Relaxed crystal structures

Y5Sb4Se (Immm), relaxed in r2SCAN:
{"group": "Immm", "cell": {"a": 4.334, "b": 6.131, "c": 21.642}, "sites": [["Y", "2a", 0, 0, 0], ["Y", "4i", 0, 0, 0.2008], ["Y", "4i", 0, 0, 0.4025], ["Sb", "4j", 0.5, 0, 0.099], ["Sb", "4j", 0.5, 0, 0.3027], ["Se", "2d", 0.5, 0, 0.5]]}

Dy4Sb3Se (Cmmm), relaxed in r2SCAN:
{"group": "Cmmm", "cell": {"a": 8.601, "b": 12.17, "c": 4.302}, "sites": [["Dy", "4g", 0.2466, 0, 0], ["Dy", "4j", 0, 0.2476, 0.5], ["Sb", "2c", 0.5, 0, 0.5], ["Sb", "4e", 0.25, 0.25, 0], ["Se", "2d", 0, 0, 0.5]]}

Y3Sb2Se (Immm), relaxed in r2SCAN:
{"group": "Immm", "cell": {"a": 4.292, "b": 6.079, "c": 12.852}, "sites": [["Y", "2a", 0, 0, 0], ["Y", "4i", 0, 0, 0.3379], ["Sb", "4j", 0.5, 0, 0.1681], ["Se", "2d", 0.5, 0, 0.5]]}

Sc3SbSe2 (Immm), relaxed in r2SCAN:
{"group": "Immm", "cell": {"a": 3.959, "b": 5.633, "c": 11.883}, "sites": [["Sc", "2a", 0, 0, 0], ["Sc", "4i", 0, 0, 0.3244], ["Se", "4j", 0.5, 0, 0.1649], ["Sb", "2d", 0.5, 0, 0.5]]}

Zr3Sb2Se (Immm), relaxed in r2SCAN:
{"group": "Immm", "cell": {"a": 4.034, "b": 5.663, "c": 12.372}, "sites": [["Zr", "2a", 0, 0, 0], ["Zr", "4i", 0, 0, 0.3643], ["Sb", "4j", 0.5, 0, 0.1783], ["Se", "2d", 0.5, 0, 0.5]]}
